Relaxed structures from a DFT study of NH3 adsorbed on Ge(111), with one Cl on each top Ge atom

They can include metastable forms and reference structures, such as a clean host or a free molecule. Learned potentials proposed many of the starting structures, and made any amorphous part.

A slab (Cl9Ge54H12N), relaxed in r2SCAN+rVV10 with the first 27 atoms held:
76
Lattice="11.9997 0 0 -5.9999 10.3921 0 0 0 28" pbc="T T F"
H 0 0 5
H 4 0 5
H 8 0 5
H -2 3.464 5
H 2 3.464 5
H 6 3.464 5
H -4 6.928 5
H 0 6.928 5
H 4 6.928 5
Ge 0 0 6.541
Ge 4 0 6.541
Ge 8 0 6.541
Ge -2 3.464 6.541
Ge 2 3.464 6.541
Ge 6 3.464 6.541
Ge -4 6.928 6.541
Ge 0 6.928 6.541
Ge 4 6.928 6.541
Ge 0 2.309 7.357
Ge 4 2.309 7.357
Ge 8 2.309 7.357
Ge -2 5.773 7.357
Ge 2 5.773 7.357
Ge 6 5.773 7.357
Ge -4 9.237 7.357
Ge 0 9.237 7.357
Ge 4 9.237 7.357
Ge 0.002 2.308 9.793
Ge 4.002 2.307 9.793
Ge 8.001 2.308 9.793
Ge -1.997 5.771 9.793
Ge 2.003 5.772 9.793
Ge 6.002 5.771 9.793
Ge -3.997 9.235 9.793
Ge 0.003 9.236 9.793
Ge 4.002 9.236 9.793
Ge 2.004 1.152 10.613
Ge 6.004 1.152 10.614
Ge 10.003 1.153 10.612
Ge 0.005 4.616 10.614
Ge 4.004 4.615 10.615
Ge 8.004 4.617 10.615
Ge -1.995 8.079 10.613
Ge 2.004 8.08 10.614
Ge 6.004 8.079 10.613
Ge 2.011 1.149 13.061
Ge 6.006 1.153 13.062
Ge 10.004 1.153 13.059
Ge 0.007 4.616 13.063
Ge 4.006 4.615 13.064
Ge 8.006 4.618 13.065
Ge -1.991 8.084 13.06
Ge 2.005 8.08 13.063
Ge 6.005 8.08 13.061
Ge -1.992 3.461 13.839
Ge 2.007 3.457 13.839
Ge 6.008 3.46 13.841
Ge -3.99 6.929 13.838
Ge 0.007 6.925 13.841
Ge 4.006 6.924 13.84
Ge -5.993 10.39 13.83
Ge -1.989 10.389 13.847
Ge 2.007 10.389 13.84
Cl 2.011 3.448 15.996
Cl -1.988 3.456 15.994
Cl 6.009 3.453 15.995
Cl -3.988 6.923 15.997
Cl 0.008 6.923 15.995
Cl 4.012 6.922 15.995
Cl -2.011 10.368 15.996
Cl 2.008 10.386 15.994
Cl 5.998 10.381 15.99
H -4.065 9.313 18.064
H 1.918 0.52 18.331
N -3.712 10.036 18.682
H -4.137 9.881 19.589

A slab (Cl9Ge54H12N), relaxed in r2SCAN+rVV10 with the first 27 atoms held:
76
Lattice="11.9997 0 0 -5.9999 10.3921 0 0 0 28" pbc="T T F"
H 0 0 5
H 4 0 5
H 8 0 5
H -2 3.464 5
H 2 3.464 5
H 6 3.464 5
H -4 6.928 5
H 0 6.928 5
H 4 6.928 5
Ge 0 0 6.541
Ge 4 0 6.541
Ge 8 0 6.541
Ge -2 3.464 6.541
Ge 2 3.464 6.541
Ge 6 3.464 6.541
Ge -4 6.928 6.541
Ge 0 6.928 6.541
Ge 4 6.928 6.541
Ge 0 2.309 7.357
Ge 4 2.309 7.357
Ge 8 2.309 7.357
Ge -2 5.773 7.357
Ge 2 5.773 7.357
Ge 6 5.773 7.357
Ge -4 9.237 7.357
Ge 0 9.237 7.357
Ge 4 9.237 7.357
Ge 0.007 2.305 9.787
Ge 4.001 2.306 9.788
Ge 8.002 2.311 9.79
Ge -2.001 5.77 9.79
Ge 6.004 5.771 9.79
Ge 2.001 5.871 9.806
Ge -3.997 9.237 9.788
Ge 0.09 9.185 9.806
Ge 3.916 9.188 9.806
Ge 6.003 1.125 10.559
Ge 10.006 1.127 10.557
Ge 2.005 1.151 10.622
Ge 0.028 4.628 10.557
Ge 3.979 4.628 10.559
Ge 8.003 4.617 10.62
Ge -1.973 8.094 10.559
Ge 5.981 8.095 10.559
Ge 2.005 8.08 10.96
Ge 5.993 1.155 12.994
Ge 10.015 1.153 12.992
Ge 0.008 4.605 12.992
Ge 4.003 4.603 12.994
Ge -2.004 8.088 12.994
Ge 6.015 8.087 12.994
Ge 2.004 1.151 13.088
Ge 8.007 4.614 13.078
Ge -1.976 3.449 13.811
Ge 2.006 3.481 13.815
Ge 5.992 3.451 13.812
Ge -3.993 6.94 13.812
Ge -1.976 10.378 13.816
Ge 5.988 10.377 13.814
Ge 8.005 0.129 13.899
Ge -0.11 6.858 13.899
Ge 4.126 6.855 13.9
Ge 2.008 8.078 13.897
Cl 8.012 0.701 16.012
Cl -1.883 3.397 15.966
Cl 5.905 3.397 15.968
Cl 2.01 3.606 15.98
Cl -0.601 6.567 16.012
Cl 4.618 6.57 16.015
Cl -3.99 7.043 15.967
Cl -1.863 10.312 15.98
Cl 5.88 10.311 15.979
N 2.006 8.078 16.101
H 2.007 7.127 16.455
H 1.182 8.554 16.454
H 2.83 8.555 16.455

A slab (Cl9Ge54H12N), relaxed in r2SCAN+rVV10 with the first 27 atoms held:
76
Lattice="11.9997 0 0 -5.9999 10.3921 0 0 0 28" pbc="T T F"
H 0 0 5
H 4 0 5
H 8 0 5
H -2 3.464 5
H 2 3.464 5
H 6 3.464 5
H -4 6.928 5
H 0 6.928 5
H 4 6.928 5
Ge 0 0 6.541
Ge 4 0 6.541
Ge 8 0 6.541
Ge -2 3.464 6.541
Ge 2 3.464 6.541
Ge 6 3.464 6.541
Ge -4 6.928 6.541
Ge 0 6.928 6.541
Ge 4 6.928 6.541
Ge 0 2.309 7.357
Ge 4 2.309 7.357
Ge 8 2.309 7.357
Ge -2 5.773 7.357
Ge 2 5.773 7.357
Ge 6 5.773 7.357
Ge -4 9.237 7.357
Ge 0 9.237 7.357
Ge 4 9.237 7.357
Ge 0.003 2.308 9.793
Ge 4.003 2.307 9.793
Ge 8.003 2.307 9.793
Ge -1.997 5.771 9.793
Ge 2.003 5.771 9.793
Ge 6.003 5.771 9.793
Ge -3.999 9.236 9.793
Ge 0.003 9.236 9.793
Ge 4.003 9.236 9.793
Ge 2.004 1.151 10.614
Ge 6.004 1.152 10.614
Ge 10.005 1.153 10.615
Ge 0.004 4.616 10.612
Ge 4.005 4.616 10.613
Ge 8.005 4.616 10.615
Ge -1.997 8.08 10.612
Ge 2.005 8.08 10.613
Ge 6.004 8.079 10.616
Ge 2.006 1.15 13.061
Ge 6.005 1.151 13.062
Ge 10.007 1.151 13.064
Ge 0.012 4.612 13.06
Ge 4.004 4.611 13.061
Ge 8.007 4.614 13.064
Ge -1.996 8.08 13.06
Ge 2.006 8.08 13.061
Ge 6.004 8.078 13.065
Ge -1.988 3.462 13.839
Ge 2.01 3.455 13.846
Ge 6.007 3.46 13.841
Ge -3.993 6.923 13.839
Ge 0.006 6.923 13.83
Ge 4.004 6.919 13.839
Ge -5.992 10.387 13.841
Ge -1.993 10.387 13.84
Ge 2.007 10.388 13.839
Cl -1.98 3.462 15.997
Cl 2.003 3.472 15.996
Cl 6.008 3.458 15.995
Cl -3.987 6.921 15.995
Cl 0.004 6.932 15.99
Cl 4.004 6.916 15.997
Cl -5.987 10.389 15.995
Cl -1.992 10.388 15.993
Cl 2.011 10.385 15.995
H 0.28 4.844 18.211
H 1.683 5.654 18.208
N 1.164 4.934 18.697
H 0.957 5.296 19.62

A slab (Cl9Ge54H12N), relaxed in r2SCAN+rVV10 with the first 27 atoms held:
76
Lattice="11.9997 0 0 -5.9999 10.3921 0 0 0 28" pbc="T T F"
H 0 0 5
H 4 0 5
H 8 0 5
H -2 3.464 5
H 2 3.464 5
H 6 3.464 5
H -4 6.928 5
H 0 6.928 5
H 4 6.928 5
Ge 0 0 6.541
Ge 4 0 6.541
Ge 8 0 6.541
Ge -2 3.464 6.541
Ge 2 3.464 6.541
Ge 6 3.464 6.541
Ge -4 6.928 6.541
Ge 0 6.928 6.541
Ge 4 6.928 6.541
Ge 0 2.309 7.357
Ge 4 2.309 7.357
Ge 8 2.309 7.357
Ge -2 5.773 7.357
Ge 2 5.773 7.357
Ge 6 5.773 7.357
Ge -4 9.237 7.357
Ge 0 9.237 7.357
Ge 4 9.237 7.357
Ge 0.003 2.308 9.793
Ge 4.003 2.308 9.794
Ge 8.002 2.308 9.793
Ge -1.997 5.771 9.793
Ge 2.003 5.772 9.793
Ge 6.003 5.772 9.793
Ge -3.996 9.235 9.793
Ge 0.003 9.236 9.793
Ge 4.003 9.236 9.793
Ge 2.005 1.152 10.614
Ge 6.004 1.152 10.615
Ge 10.003 1.153 10.612
Ge 0.005 4.616 10.614
Ge 4.005 4.617 10.615
Ge 8.005 4.616 10.615
Ge -1.995 8.08 10.614
Ge 2.005 8.08 10.614
Ge 6.004 8.081 10.613
Ge 2.009 1.152 13.063
Ge 6.006 1.152 13.064
Ge 10.006 1.153 13.06
Ge 0.006 4.616 13.062
Ge 4.008 4.615 13.064
Ge 8.007 4.617 13.063
Ge -1.994 8.078 13.062
Ge 2.007 8.079 13.063
Ge 6.014 8.076 13.06
Ge -1.992 3.46 13.84
Ge 2.008 3.461 13.84
Ge 6.01 3.461 13.841
Ge 0.009 6.924 13.841
Ge 4.012 6.926 13.837
Ge -5.992 10.387 13.831
Ge -1.991 10.385 13.842
Ge 2.009 10.388 13.839
Ge -3.988 6.923 13.851
Cl 11.996 0.002 15.991
Cl -1.991 3.462 15.995
Cl 2.01 3.456 15.996
Cl 6.013 3.463 15.996
Cl 0.009 6.92 15.995
Cl 4.007 6.921 15.997
Cl 7.985 6.949 15.999
Cl -1.989 10.38 15.997
Cl 2.015 10.386 15.995
H 5.981 8.113 17.967
H -4.842 9.028 18.605
N 6.68 8.14 18.701
H 6.179 8.173 19.581
